Relaxed structures from a DFT study of these cases:
- a 2-atom Sn cluster on Ti(0001)
- a single Sn adatom on Ti(0001)
- a 3-atom Sn cluster on Ti(0001)
- a 4-atom Sn cluster on Ti(0001)
- a 5-atom Sn cluster on Ti(0001)
- a 6-atom Sn cluster on Ti(0001)

They can include metastable forms and reference structures, such as a clean host or a free molecule. Learned potentials proposed many of the starting structures, and made any amorphous part.

A slab (Sn5Ti64, net moment 12 μB), relaxed in PBEsol with the first 32 atoms held:
69
Lattice="11.6044 0 0 5.8022 10.0497 0 0 0 25.1666" pbc="T T F"
Ti 0 0 1.982
Ti 2.901 0 1.982
Ti 5.802 0 1.982
Ti 8.703 0 1.982
Ti 1.45 2.512 1.982
Ti 4.352 2.512 1.982
Ti 7.253 2.512 1.982
Ti 10.154 2.512 1.982
Ti 2.901 5.025 1.982
Ti 5.802 5.025 1.982
Ti 8.703 5.025 1.982
Ti 11.604 5.025 1.982
Ti 4.352 7.537 1.982
Ti 7.253 7.537 1.982
Ti 10.154 7.537 1.982
Ti 13.055 7.537 1.982
Ti 2.901 1.675 4.273
Ti 5.802 1.675 4.273
Ti 8.703 1.675 4.273
Ti 11.604 1.675 4.273
Ti 4.352 4.187 4.273
Ti 7.253 4.187 4.273
Ti 10.154 4.187 4.273
Ti 13.055 4.187 4.273
Ti 5.802 6.7 4.273
Ti 8.703 6.7 4.273
Ti 11.604 6.7 4.273
Ti 14.506 6.7 4.273
Ti 7.253 9.212 4.273
Ti 10.154 9.212 4.273
Ti 13.055 9.212 4.273
Ti 15.956 9.212 4.273
Ti 13.001 7.58 6.54
Ti 3.053 0.149 6.578
Ti 11.443 0.115 6.598
Ti 7.296 2.348 6.575
Ti 11.649 4.936 6.631
Ti 5.652 5.103 6.598
Ti 8.884 5.124 6.62
Ti 7.231 7.374 6.58
Ti 4.474 7.632 6.612
Ti 9.96 7.689 6.649
Ti 4.481 2.603 6.715
Ti 10.119 2.589 6.739
Ti 2.889 4.89 6.661
Ti 14.479 9.901 6.729
Ti 11.622 9.968 6.707
Ti 1.437 2.46 6.751
Ti 7.303 9.293 8.446
Ti 7.282 4.125 8.476
Ti 11.438 6.713 8.594
Ti 14.489 6.74 8.603
Ti 8.738 1.598 8.835
Ti 11.603 1.645 8.912
Ti 5.874 1.668 8.86
Ti 2.976 1.753 8.851
Ti 13.03 4.28 8.92
Ti 13.021 9.059 8.944
Ti 10.083 9.259 8.946
Ti 4.416 4.293 8.991
Ti 10.126 4.276 8.952
Ti 5.832 6.704 8.955
Ti 8.559 6.717 8.993
Ti 16.047 9.137 8.974
Sn 6.99 8.663 10.941
Sn 6.992 4.8 10.964
Sn 12.616 6.656 10.991
Sn 3.934 6.733 11.112
Sn 6.161 6.746 12.966

A slab (Sn5Ti64, net moment 10.5 μB), relaxed in r2SCAN+rVV10 with the first 32 atoms held:
69
Lattice="11.712 0 0 5.856 10.1429 0 0 0 25.4" pbc="T T F"
Ti 0 0 2
Ti 2.928 0 2
Ti 5.856 0 2
Ti 8.784 0 2
Ti 1.464 2.535 2
Ti 4.392 2.535 2
Ti 7.32 2.535 2
Ti 10.248 2.535 2
Ti 2.928 5.072 2
Ti 5.856 5.072 2
Ti 8.784 5.072 2
Ti 11.712 5.072 2
Ti 4.392 7.607 2
Ti 7.32 7.607 2
Ti 10.248 7.607 2
Ti 13.176 7.607 2
Ti 2.928 1.691 4.313
Ti 5.856 1.691 4.313
Ti 8.784 1.691 4.313
Ti 11.712 1.691 4.313
Ti 4.392 4.226 4.313
Ti 7.32 4.226 4.313
Ti 10.248 4.226 4.313
Ti 13.176 4.226 4.313
Ti 5.856 6.762 4.313
Ti 8.784 6.762 4.313
Ti 11.712 6.762 4.313
Ti 14.64 6.762 4.313
Ti 7.32 9.297 4.313
Ti 10.248 9.297 4.313
Ti 13.176 9.297 4.313
Ti 16.104 9.297 4.313
Ti 10.166 2.507 6.616
Ti 2.764 0.126 6.732
Ti 5.977 0.055 6.709
Ti 11.801 5.041 6.714
Ti 10.218 7.491 6.66
Ti 4.429 7.626 6.663
Ti 13.112 7.695 6.677
Ti 5.823 10 6.717
Ti 4.42 2.446 6.835
Ti 13.217 2.64 6.75
Ti 2.897 5.004 6.758
Ti 5.822 5.026 6.753
Ti 8.704 5.161 6.795
Ti 7.464 7.652 6.813
Ti 7.348 2.56 6.852
Ti 14.685 10.078 6.869
Ti 10.204 9.335 8.618
Ti 11.685 1.634 8.678
Ti 10.271 4.156 8.79
Ti 5.896 6.747 8.847
Ti 11.709 6.781 8.848
Ti 14.645 6.791 8.761
Ti 5.849 1.623 9.048
Ti 8.879 1.659 9.034
Ti 4.365 4.247 9.004
Ti 7.333 4.277 9.048
Ti 7.321 9.306 9.049
Ti 2.828 1.793 9.075
Ti 13.131 9.224 9.113
Ti 16.133 9.15 9.101
Ti 13.062 4.338 9.22
Ti 8.928 6.832 9.21
Sn 11.318 2.584 11.136
Sn 4.522 6.628 11.232
Sn 10.838 8.737 11.169
Sn 10.598 5.464 11.327
Sn 13.299 6.869 11.258

A slab (Sn5Ti64, net moment 12.6 μB), relaxed in RPBE with the first 32 atoms held:
69
Lattice="11.8676 0 0 5.9338 10.2777 0 0 0 25.7376" pbc="T T F"
Ti 0 0 2.027
Ti 2.967 0 2.027
Ti 5.934 0 2.027
Ti 8.9 0 2.027
Ti 1.483 2.569 2.027
Ti 4.451 2.569 2.027
Ti 7.418 2.569 2.027
Ti 10.384 2.569 2.027
Ti 2.967 5.139 2.027
Ti 5.934 5.139 2.027
Ti 8.9 5.139 2.027
Ti 11.867 5.139 2.027
Ti 4.451 7.708 2.027
Ti 7.418 7.708 2.027
Ti 10.384 7.708 2.027
Ti 13.351 7.708 2.027
Ti 2.967 1.713 4.37
Ti 5.934 1.713 4.37
Ti 8.9 1.713 4.37
Ti 11.867 1.713 4.37
Ti 4.451 4.282 4.37
Ti 7.418 4.282 4.37
Ti 10.384 4.282 4.37
Ti 13.351 4.282 4.37
Ti 5.934 6.852 4.37
Ti 8.9 6.852 4.37
Ti 11.867 6.852 4.37
Ti 14.835 6.852 4.37
Ti 7.418 9.421 4.37
Ti 10.384 9.421 4.37
Ti 13.351 9.421 4.37
Ti 16.318 9.421 4.37
Ti 10.307 2.527 6.703
Ti 10.367 7.586 6.731
Ti 16.317 7.731 6.703
Ti 13.293 7.794 6.746
Ti 2.807 0.126 6.797
Ti 6.051 0.056 6.788
Ti 13.399 2.666 6.796
Ti 2.949 5.087 6.834
Ti 5.912 5.058 6.805
Ti 11.958 5.108 6.776
Ti 8.806 5.22 6.845
Ti 7.583 7.779 6.839
Ti 5.91 10.105 6.786
Ti 4.461 2.5 6.891
Ti 7.46 2.594 6.9
Ti 14.883 10.225 6.941
Ti 10.332 9.448 8.745
Ti 11.855 1.651 8.786
Ti 5.981 6.855 8.85
Ti 10.396 4.228 8.887
Ti 14.841 6.892 8.869
Ti 11.87 6.863 8.956
Ti 5.94 1.68 9.084
Ti 8.995 1.714 9.103
Ti 2.864 1.797 9.12
Ti 4.427 4.33 9.098
Ti 7.419 4.342 9.124
Ti 7.447 9.427 9.148
Ti 13.247 4.34 9.231
Ti 9.045 6.907 9.23
Ti 13.285 9.341 9.172
Ti 16.363 9.258 9.157
Sn 11.472 2.609 11.296
Sn 4.747 6.795 11.326
Sn 13.531 6.896 11.408
Sn 10.908 8.78 11.362
Sn 10.625 5.541 11.469

A slab (Sn5Ti64, net moment 9.3 μB), relaxed in r2SCAN+rVV10 with the first 32 atoms held:
69
Lattice="11.712 0 0 5.856 10.1429 0 0 0 25.4" pbc="T T F"
Ti 0 0 2
Ti 2.928 0 2
Ti 5.856 0 2
Ti 8.784 0 2
Ti 1.464 2.535 2
Ti 4.392 2.535 2
Ti 7.32 2.535 2
Ti 10.248 2.535 2
Ti 2.928 5.072 2
Ti 5.856 5.072 2
Ti 8.784 5.072 2
Ti 11.712 5.072 2
Ti 4.392 7.607 2
Ti 7.32 7.607 2
Ti 10.248 7.607 2
Ti 13.176 7.607 2
Ti 2.928 1.691 4.313
Ti 5.856 1.691 4.313
Ti 8.784 1.691 4.313
Ti 11.712 1.691 4.313
Ti 4.392 4.226 4.313
Ti 7.32 4.226 4.313
Ti 10.248 4.226 4.313
Ti 13.176 4.226 4.313
Ti 5.856 6.762 4.313
Ti 8.784 6.762 4.313
Ti 11.712 6.762 4.313
Ti 14.64 6.762 4.313
Ti 7.32 9.297 4.313
Ti 10.248 9.297 4.313
Ti 13.176 9.297 4.313
Ti 16.104 9.297 4.313
Ti 7.274 7.617 6.639
Ti 3 0.015 6.747
Ti 1.467 2.344 6.678
Ti 7.164 2.614 6.672
Ti 10.413 2.642 6.661
Ti 8.778 4.897 6.738
Ti 3.072 5.131 6.654
Ti 11.551 5.17 6.675
Ti 10.334 7.67 6.747
Ti 14.607 9.957 6.67
Ti 5.898 0.034 6.824
Ti 11.525 0.08 6.757
Ti 4.312 2.554 6.833
Ti 13.15 7.474 6.842
Ti 4.463 7.629 6.828
Ti 5.963 5.142 6.853
Ti 8.775 1.644 8.529
Ti 13.214 4.23 8.538
Ti 8.754 6.737 8.75
Ti 7.263 9.363 8.755
Ti 5.864 1.696 9.019
Ti 4.46 4.24 9.008
Ti 14.681 6.719 9.017
Ti 13.138 9.224 9.009
Ti 10.198 9.278 9.04
Ti 2.852 1.712 9.095
Ti 11.652 1.765 9.111
Ti 7.454 4.176 9.136
Ti 11.656 6.626 9.135
Ti 5.97 6.859 9.074
Ti 16.054 9.339 9.102
Ti 10.266 4.174 9.166
Sn 9.158 2.019 11.051
Sn 12.654 4.033 11.052
Sn 7.919 8.388 11.172
Sn 9.283 5.836 11.273
Sn 10.464 3.781 12.975

A slab (Sn5Ti64, net moment 10.4 μB), relaxed in RPBE with the first 32 atoms held:
69
Lattice="11.8676 0 0 5.9338 10.2777 0 0 0 25.7376" pbc="T T F"
Ti 0 0 2.027
Ti 2.967 0 2.027
Ti 5.934 0 2.027
Ti 8.9 0 2.027
Ti 1.483 2.569 2.027
Ti 4.451 2.569 2.027
Ti 7.418 2.569 2.027
Ti 10.384 2.569 2.027
Ti 2.967 5.139 2.027
Ti 5.934 5.139 2.027
Ti 8.9 5.139 2.027
Ti 11.867 5.139 2.027
Ti 4.451 7.708 2.027
Ti 7.418 7.708 2.027
Ti 10.384 7.708 2.027
Ti 13.351 7.708 2.027
Ti 2.967 1.713 4.37
Ti 5.934 1.713 4.37
Ti 8.9 1.713 4.37
Ti 11.867 1.713 4.37
Ti 4.451 4.282 4.37
Ti 7.418 4.282 4.37
Ti 10.384 4.282 4.37
Ti 13.351 4.282 4.37
Ti 5.934 6.852 4.37
Ti 8.9 6.852 4.37
Ti 11.867 6.852 4.37
Ti 14.835 6.852 4.37
Ti 7.418 9.421 4.37
Ti 10.384 9.421 4.37
Ti 13.351 9.421 4.37
Ti 16.318 9.421 4.37
Ti 10.517 2.654 6.734
Ti 11.754 5.226 6.75
Ti 7.374 7.711 6.71
Ti 3.051 0.02 6.8
Ti 11.693 0.082 6.824
Ti 1.487 2.4 6.783
Ti 7.289 2.646 6.778
Ti 8.883 5.019 6.782
Ti 3.102 5.187 6.752
Ti 10.464 7.763 6.837
Ti 14.806 10.107 6.76
Ti 5.961 0.021 6.875
Ti 4.384 2.579 6.873
Ti 6.025 5.208 6.901
Ti 13.33 7.594 6.872
Ti 4.524 7.736 6.864
Ti 8.904 1.664 8.722
Ti 13.38 4.288 8.742
Ti 7.367 9.486 8.838
Ti 8.856 6.846 8.879
Ti 4.509 4.29 9.047
Ti 2.908 1.714 9.127
Ti 5.936 1.716 9.08
Ti 10.389 4.261 9.078
Ti 14.871 6.824 9.059
Ti 6.035 6.956 9.132
Ti 13.315 9.347 9.053
Ti 10.321 9.407 9.118
Ti 16.271 9.45 9.144
Ti 11.803 1.81 9.171
Ti 7.522 4.247 9.184
Ti 11.827 6.752 9.187
Sn 9.37 2.285 11.262
Sn 12.564 4.171 11.275
Sn 7.979 8.481 11.318
Sn 9.45 5.843 11.408
Sn 10.521 3.962 13.45

A slab (Sn6Ti64, net moment 10 μB), relaxed in PBEsol with the first 32 atoms held:
70
Lattice="11.6044 0 0 5.8022 10.0497 0 0 0 25.1666" pbc="T T F"
Ti 0 0 1.982
Ti 2.901 0 1.982
Ti 5.802 0 1.982
Ti 8.703 0 1.982
Ti 1.45 2.512 1.982
Ti 4.352 2.512 1.982
Ti 7.253 2.512 1.982
Ti 10.154 2.512 1.982
Ti 2.901 5.025 1.982
Ti 5.802 5.025 1.982
Ti 8.703 5.025 1.982
Ti 11.604 5.025 1.982
Ti 4.352 7.537 1.982
Ti 7.253 7.537 1.982
Ti 10.154 7.537 1.982
Ti 13.055 7.537 1.982
Ti 2.901 1.675 4.273
Ti 5.802 1.675 4.273
Ti 8.703 1.675 4.273
Ti 11.604 1.675 4.273
Ti 4.352 4.187 4.273
Ti 7.253 4.187 4.273
Ti 10.154 4.187 4.273
Ti 13.055 4.187 4.273
Ti 5.802 6.7 4.273
Ti 8.703 6.7 4.273
Ti 11.604 6.7 4.273
Ti 14.506 6.7 4.273
Ti 7.253 9.212 4.273
Ti 10.154 9.212 4.273
Ti 13.055 9.212 4.273
Ti 15.956 9.212 4.273
Ti 5.931 0.052 6.54
Ti 10.163 2.463 6.538
Ti 2.829 0.107 6.614
Ti 7.426 2.566 6.647
Ti 2.942 4.981 6.637
Ti 8.581 5.094 6.643
Ti 10.113 7.411 6.62
Ti 7.341 7.581 6.595
Ti 15.914 7.584 6.577
Ti 5.773 9.926 6.609
Ti 4.294 2.488 6.656
Ti 1.498 2.57 6.668
Ti 5.794 4.853 6.685
Ti 11.727 5.08 6.679
Ti 12.9 7.636 6.668
Ti 14.562 10.02 6.806
Ti 10.146 4.183 8.638
Ti 14.417 6.707 8.64
Ti 10.238 9.243 8.578
Ti 11.619 1.613 8.659
Ti 5.871 1.754 8.662
Ti 5.797 6.657 8.659
Ti 7.348 9.194 8.839
Ti 8.872 1.74 8.936
Ti 4.289 4.179 8.928
Ti 13.025 4.189 8.945
Ti 8.636 6.723 8.933
Ti 12.95 9.279 8.945
Ti 2.913 1.639 8.976
Ti 7.278 4.209 8.981
Ti 11.458 6.732 8.996
Ti 16.088 9.081 9.006
Sn 5.158 0.694 11.006
Sn 10.754 3.13 11.045
Sn 3.956 6.663 11.038
Sn 0.559 0.521 11.148
Sn 6.73 7.523 11.222
Sn 9.713 8.13 11.157

A slab (Sn6Ti64, net moment 9.9 μB), relaxed in PBEsol with the first 32 atoms held:
70
Lattice="11.6044 0 0 5.8022 10.0497 0 0 0 25.1666" pbc="T T F"
Ti 0 0 1.982
Ti 2.901 0 1.982
Ti 5.802 0 1.982
Ti 8.703 0 1.982
Ti 1.45 2.512 1.982
Ti 4.352 2.512 1.982
Ti 7.253 2.512 1.982
Ti 10.154 2.512 1.982
Ti 2.901 5.025 1.982
Ti 5.802 5.025 1.982
Ti 8.703 5.025 1.982
Ti 11.604 5.025 1.982
Ti 4.352 7.537 1.982
Ti 7.253 7.537 1.982
Ti 10.154 7.537 1.982
Ti 13.055 7.537 1.982
Ti 2.901 1.675 4.273
Ti 5.802 1.675 4.273
Ti 8.703 1.675 4.273
Ti 11.604 1.675 4.273
Ti 4.352 4.187 4.273
Ti 7.253 4.187 4.273
Ti 10.154 4.187 4.273
Ti 13.055 4.187 4.273
Ti 5.802 6.7 4.273
Ti 8.703 6.7 4.273
Ti 11.604 6.7 4.273
Ti 14.506 6.7 4.273
Ti 7.253 9.212 4.273
Ti 10.154 9.212 4.273
Ti 13.055 9.212 4.273
Ti 15.956 9.212 4.273
Ti 15.975 7.622 6.525
Ti 2.841 0.017 6.582
Ti 10.151 2.357 6.603
Ti 5.71 5.034 6.59
Ti 8.611 5.046 6.583
Ti 11.731 5.107 6.614
Ti 10.155 7.404 6.6
Ti 7.395 7.608 6.644
Ti 12.928 7.658 6.641
Ti 5.867 0.098 6.656
Ti 7.295 2.487 6.65
Ti 4.457 2.567 6.687
Ti 12.925 2.605 6.674
Ti 2.907 4.917 6.657
Ti 14.516 9.99 6.685
Ti 5.911 9.976 6.817
Ti 10.23 4.121 8.605
Ti 14.504 6.743 8.62
Ti 5.817 6.774 8.639
Ti 10.174 9.179 8.641
Ti 2.895 1.715 8.665
Ti 7.151 4.219 8.75
Ti 8.681 1.692 8.854
Ti 11.599 1.722 8.92
Ti 8.797 6.513 8.902
Ti 11.592 6.716 8.903
Ti 15.934 9.114 8.898
Ti 13.026 9.25 8.944
Ti 5.773 1.714 8.959
Ti 4.352 4.29 8.961
Ti 13.039 4.286 8.997
Ti 7.463 9.091 9.06
Sn 3.514 0.661 11.042
Sn 4.142 6.722 11.023
Sn 8.637 3.665 11.068
Sn 11.154 5.071 11.196
Sn 7.065 6.295 11.158
Sn 9.94 7.89 11.194

A slab (Sn6Ti64, net moment 10.5 μB), relaxed in PBEsol with the first 32 atoms held:
70
Lattice="11.6044 0 0 5.8022 10.0497 0 0 0 25.1666" pbc="T T F"
Ti 0 0 1.982
Ti 2.901 0 1.982
Ti 5.802 0 1.982
Ti 8.703 0 1.982
Ti 1.45 2.512 1.982
Ti 4.352 2.512 1.982
Ti 7.253 2.512 1.982
Ti 10.154 2.512 1.982
Ti 2.901 5.025 1.982
Ti 5.802 5.025 1.982
Ti 8.703 5.025 1.982
Ti 11.604 5.025 1.982
Ti 4.352 7.537 1.982
Ti 7.253 7.537 1.982
Ti 10.154 7.537 1.982
Ti 13.055 7.537 1.982
Ti 2.901 1.675 4.273
Ti 5.802 1.675 4.273
Ti 8.703 1.675 4.273
Ti 11.604 1.675 4.273
Ti 4.352 4.187 4.273
Ti 7.253 4.187 4.273
Ti 10.154 4.187 4.273
Ti 13.055 4.187 4.273
Ti 5.802 6.7 4.273
Ti 8.703 6.7 4.273
Ti 11.604 6.7 4.273
Ti 14.506 6.7 4.273
Ti 7.253 9.212 4.273
Ti 10.154 9.212 4.273
Ti 13.055 9.212 4.273
Ti 15.956 9.212 4.273
Ti 5.806 0.093 6.535
Ti 10.118 2.53 6.536
Ti 8.869 0.139 6.604
Ti 1.541 2.591 6.626
Ti 5.801 4.863 6.584
Ti 8.609 5.051 6.593
Ti 12.976 7.458 6.623
Ti 7.374 7.595 6.554
Ti 15.727 7.641 6.6
Ti 5.827 9.847 6.632
Ti 2.781 0.074 6.692
Ti 4.337 2.465 6.736
Ti 2.993 5.087 6.748
Ti 11.646 5.07 6.683
Ti 10.19 7.466 6.651
Ti 7.334 2.469 6.771
Ti 5.693 6.712 8.452
Ti 13.169 9.286 8.541
Ti 11.655 1.6 8.575
Ti 10.136 4.161 8.681
Ti 10.203 9.268 8.697
Ti 8.663 6.671 8.841
Ti 5.842 1.597 8.893
Ti 4.413 4.22 8.901
Ti 13.032 4.17 8.883
Ti 7.271 4.272 8.934
Ti 14.385 6.788 8.941
Ti 2.852 1.645 8.964
Ti 8.9 1.721 8.975
Ti 11.539 6.77 9.001
Ti 7.266 9.049 8.971
Ti 15.991 9.191 8.955
Sn 11.196 2.642 11.002
Sn 6.359 6.548 10.95
Sn 12.128 9.132 10.97
Sn 9.485 5.102 11.148
Sn 9.267 8.469 11.163
Sn 8.183 6.693 13.211

A slab (Sn6Ti64, net moment 10.2 μB), relaxed in PBEsol with the first 32 atoms held:
70
Lattice="11.6044 0 0 5.8022 10.0497 0 0 0 25.1666" pbc="T T F"
Ti 0 0 1.982
Ti 2.901 0 1.982
Ti 5.802 0 1.982
Ti 8.703 0 1.982
Ti 1.45 2.512 1.982
Ti 4.352 2.512 1.982
Ti 7.253 2.512 1.982
Ti 10.154 2.512 1.982
Ti 2.901 5.025 1.982
Ti 5.802 5.025 1.982
Ti 8.703 5.025 1.982
Ti 11.604 5.025 1.982
Ti 4.352 7.537 1.982
Ti 7.253 7.537 1.982
Ti 10.154 7.537 1.982
Ti 13.055 7.537 1.982
Ti 2.901 1.675 4.273
Ti 5.802 1.675 4.273
Ti 8.703 1.675 4.273
Ti 11.604 1.675 4.273
Ti 4.352 4.187 4.273
Ti 7.253 4.187 4.273
Ti 10.154 4.187 4.273
Ti 13.055 4.187 4.273
Ti 5.802 6.7 4.273
Ti 8.703 6.7 4.273
Ti 11.604 6.7 4.273
Ti 14.506 6.7 4.273
Ti 7.253 9.212 4.273
Ti 10.154 9.212 4.273
Ti 13.055 9.212 4.273
Ti 15.956 9.212 4.273
Ti 4.43 2.642 6.537
Ti 5.715 0.046 6.612
Ti 8.664 0.049 6.569
Ti 0.252 0.122 6.636
Ti 12.922 2.643 6.578
Ti 8.697 4.889 6.607
Ti 11.508 5.034 6.647
Ti 4.31 7.394 6.638
Ti 13.101 7.471 6.625
Ti 7.07 7.609 6.626
Ti 10.252 7.632 6.609
Ti 8.781 9.881 6.604
Ti 10.151 2.355 6.73
Ti 7.332 2.461 6.68
Ti 5.888 5.038 6.787
Ti 14.446 5.022 6.77
Ti 2.866 1.706 8.463
Ti 8.668 6.652 8.523
Ti 16.14 9.249 8.518
Ti 13.064 9.193 8.7
Ti 5.701 1.708 8.758
Ti 11.533 6.668 8.801
Ti 7.278 4.079 8.931
Ti 10.117 4.098 8.864
Ti 4.306 4.168 8.893
Ti 12.974 4.215 8.898
Ti 5.817 6.799 8.942
Ti 8.734 1.526 9.015
Ti 11.699 1.668 8.956
Ti 14.479 6.802 9
Ti 7.549 9.196 8.979
Ti 10.347 9.218 9.194
Sn 3.419 1.258 10.991
Sn 9.22 7.219 11.036
Sn 15.116 9.179 10.998
Sn 6.752 0.789 11.165
Sn 12.513 7.646 11.195
Sn 10.48 9.29 12.804

A slab (Sn6Ti64, net moment 12.2 μB), relaxed in r2SCAN+rVV10 with the first 32 atoms held:
70
Lattice="11.712 0 0 5.856 10.1429 0 0 0 25.4" pbc="T T F"
Ti 0 0 2
Ti 2.928 0 2
Ti 5.856 0 2
Ti 8.784 0 2
Ti 1.464 2.535 2
Ti 4.392 2.535 2
Ti 7.32 2.535 2
Ti 10.248 2.535 2
Ti 2.928 5.072 2
Ti 5.856 5.072 2
Ti 8.784 5.072 2
Ti 11.712 5.072 2
Ti 4.392 7.607 2
Ti 7.32 7.607 2
Ti 10.248 7.607 2
Ti 13.176 7.607 2
Ti 2.928 1.691 4.313
Ti 5.856 1.691 4.313
Ti 8.784 1.691 4.313
Ti 11.712 1.691 4.313
Ti 4.392 4.226 4.313
Ti 7.32 4.226 4.313
Ti 10.248 4.226 4.313
Ti 13.176 4.226 4.313
Ti 5.856 6.762 4.313
Ti 8.784 6.762 4.313
Ti 11.712 6.762 4.313
Ti 14.64 6.762 4.313
Ti 7.32 9.297 4.313
Ti 10.248 9.297 4.313
Ti 13.176 9.297 4.313
Ti 16.104 9.297 4.313
Ti 10.242 2.501 6.636
Ti 5.962 0.04 6.652
Ti 2.855 0.086 6.704
Ti 2.946 5.034 6.749
Ti 10.209 7.475 6.737
Ti 7.41 7.645 6.718
Ti 16.06 7.637 6.67
Ti 5.83 10.011 6.721
Ti 4.37 2.504 6.791
Ti 1.52 2.566 6.769
Ti 7.457 2.556 6.765
Ti 5.85 4.946 6.781
Ti 8.687 5.13 6.77
Ti 11.805 5.104 6.771
Ti 13.026 7.68 6.794
Ti 14.699 10.094 6.891
Ti 10.318 9.312 8.716
Ti 11.726 1.631 8.79
Ti 5.929 1.73 8.848
Ti 10.255 4.19 8.784
Ti 5.844 6.753 8.802
Ti 14.578 6.762 8.789
Ti 7.424 9.295 8.965
Ti 2.962 1.636 9.126
Ti 8.944 1.712 9.061
Ti 4.327 4.226 9.074
Ti 7.324 4.214 9.071
Ti 13.144 4.212 9.067
Ti 11.571 6.745 9.115
Ti 8.706 6.769 9.102
Ti 13.116 9.348 9.086
Ti 16.255 9.162 9.162
Sn 5.188 0.62 11.183
Sn 10.809 3.111 11.22
Sn 4.005 6.746 11.214
Sn 0.579 0.551 11.274
Sn 9.777 8.179 11.31
Sn 6.752 7.704 11.371

A slab (Sn6Ti64, net moment 14.8 μB), relaxed in RPBE with the first 32 atoms held:
70
Lattice="11.8676 0 0 5.9338 10.2777 0 0 0 25.7376" pbc="T T F"
Ti 0 0 2.027
Ti 2.967 0 2.027
Ti 5.934 0 2.027
Ti 8.9 0 2.027
Ti 1.483 2.569 2.027
Ti 4.451 2.569 2.027
Ti 7.418 2.569 2.027
Ti 10.384 2.569 2.027
Ti 2.967 5.139 2.027
Ti 5.934 5.139 2.027
Ti 8.9 5.139 2.027
Ti 11.867 5.139 2.027
Ti 4.451 7.708 2.027
Ti 7.418 7.708 2.027
Ti 10.384 7.708 2.027
Ti 13.351 7.708 2.027
Ti 2.967 1.713 4.37
Ti 5.934 1.713 4.37
Ti 8.9 1.713 4.37
Ti 11.867 1.713 4.37
Ti 4.451 4.282 4.37
Ti 7.418 4.282 4.37
Ti 10.384 4.282 4.37
Ti 13.351 4.282 4.37
Ti 5.934 6.852 4.37
Ti 8.9 6.852 4.37
Ti 11.867 6.852 4.37
Ti 14.835 6.852 4.37
Ti 7.418 9.421 4.37
Ti 10.384 9.421 4.37
Ti 13.351 9.421 4.37
Ti 16.318 9.421 4.37
Ti 6.031 0.026 6.713
Ti 10.372 2.528 6.718
Ti 16.301 7.756 6.738
Ti 2.917 0.088 6.794
Ti 1.518 2.603 6.844
Ti 4.407 2.557 6.829
Ti 7.543 2.607 6.822
Ti 5.912 5.02 6.842
Ti 2.976 5.089 6.804
Ti 8.797 5.2 6.828
Ti 11.964 5.177 6.843
Ti 10.347 7.594 6.785
Ti 7.492 7.745 6.77
Ti 13.218 7.79 6.841
Ti 5.906 10.186 6.777
Ti 14.871 10.249 6.96
Ti 10.452 9.429 8.836
Ti 5.972 1.735 8.9
Ti 11.864 1.666 8.904
Ti 10.386 4.267 8.884
Ti 5.927 6.829 8.904
Ti 14.791 6.852 8.856
Ti 7.473 9.415 9.042
Ti 9.042 1.768 9.139
Ti 4.39 4.292 9.124
Ti 7.423 4.298 9.14
Ti 13.319 4.261 9.145
Ti 8.84 6.896 9.131
Ti 13.251 9.474 9.148
Ti 2.996 1.679 9.169
Ti 11.739 6.877 9.162
Ti 16.436 9.3 9.191
Sn 5.348 0.617 11.319
Sn 4.032 6.868 11.334
Sn 0.541 0.52 11.429
Sn 10.935 3.171 11.368
Sn 6.9 7.712 11.524
Sn 10.014 8.194 11.468

A slab (Sn6Ti64, net moment 11.5 μB), relaxed in r2SCAN+rVV10 with the first 32 atoms held:
70
Lattice="11.712 0 0 5.856 10.1429 0 0 0 25.4" pbc="T T F"
Ti 0 0 2
Ti 2.928 0 2
Ti 5.856 0 2
Ti 8.784 0 2
Ti 1.464 2.535 2
Ti 4.392 2.535 2
Ti 7.32 2.535 2
Ti 10.248 2.535 2
Ti 2.928 5.072 2
Ti 5.856 5.072 2
Ti 8.784 5.072 2
Ti 11.712 5.072 2
Ti 4.392 7.607 2
Ti 7.32 7.607 2
Ti 10.248 7.607 2
Ti 13.176 7.607 2
Ti 2.928 1.691 4.313
Ti 5.856 1.691 4.313
Ti 8.784 1.691 4.313
Ti 11.712 1.691 4.313
Ti 4.392 4.226 4.313
Ti 7.32 4.226 4.313
Ti 10.248 4.226 4.313
Ti 13.176 4.226 4.313
Ti 5.856 6.762 4.313
Ti 8.784 6.762 4.313
Ti 11.712 6.762 4.313
Ti 14.64 6.762 4.313
Ti 7.32 9.297 4.313
Ti 10.248 9.297 4.313
Ti 13.176 9.297 4.313
Ti 16.104 9.297 4.313
Ti 5.846 0.07 6.613
Ti 10.21 2.535 6.642
Ti 7.452 7.689 6.636
Ti 8.916 0.12 6.729
Ti 1.527 2.59 6.733
Ti 5.846 4.905 6.653
Ti 8.657 5.124 6.708
Ti 10.273 7.525 6.748
Ti 15.878 7.708 6.687
Ti 2.812 0.065 6.79
Ti 3.013 5.116 6.84
Ti 11.739 5.109 6.763
Ti 13.092 7.521 6.752
Ti 5.865 9.955 6.757
Ti 4.379 2.491 6.867
Ti 7.397 2.504 6.861
Ti 5.775 6.776 8.504
Ti 11.74 1.651 8.735
Ti 13.241 9.354 8.68
Ti 10.206 4.211 8.79
Ti 10.3 9.329 8.811
Ti 5.93 1.615 9.03
Ti 13.149 4.229 9.004
Ti 8.715 6.742 9.006
Ti 2.874 1.645 9.117
Ti 8.945 1.738 9.13
Ti 4.418 4.272 9.055
Ti 7.314 4.288 9.076
Ti 14.527 6.813 9.108
Ti 7.324 9.181 9.131
Ti 16.123 9.277 9.092
Ti 11.586 6.804 9.185
Sn 6.26 6.674 11.032
Sn 12.207 9.213 11.123
Sn 11.261 2.72 11.165
Sn 9.513 5.092 11.278
Sn 9.356 8.582 11.296
Sn 8.144 6.765 13.257
